Relaxed crystal structures

Rh5InAl4 (P4/mmm), relaxed in r2SCAN:
{"group": "P4/mmm", "cell": {"a": 2.971, "c": 15.715}, "sites": [["Rh", "1a", 0, 0, 0], ["Rh", "2g", 0, 0, 0.1892], ["Rh", "2g", 0, 0, 0.3791], ["In", "1d", 0.5, 0.5, 0.5], ["Al", "2h", 0.5, 0.5, 0.0958], ["Al", "2h", 0.5, 0.5, 0.2881]]}

Pd2InAl (P4/mmm), relaxed in PBEsol:
{"group": "P4/mmm", "cell": {"a": 3.052, "c": 6.704}, "sites": [["Pd", "2g", 0, 0, 0.2824], ["In", "1c", 0.5, 0.5, 0], ["Al", "1d", 0.5, 0.5, 0.5]]}

Sc2In3Al (Cmmm), relaxed in r2SCAN:
{"group": "Cmmm", "cell": {"a": 4.365, "b": 13.301, "c": 4.416}, "sites": [["Sc", "4i", 0, 0.3467, 0], ["In", "2c", 0.5, 0, 0.5], ["In", "4j", 0, 0.172, 0.5], ["Al", "2a", 0, 0, 0]]}

BaIn2Al2 (C2/m), no spin, relaxed in r2SCAN:
{"group": "C2/m", "cell": {"a": 6.767, "b": 6.674, "c": 6.721, "beta": 118.19}, "sites": [["Ba", "2a", 0, 0, 0], ["In", "4i", 0.4057, 0, 0.7537], ["Al", "4h", 0, 0.219, 0.5]]}
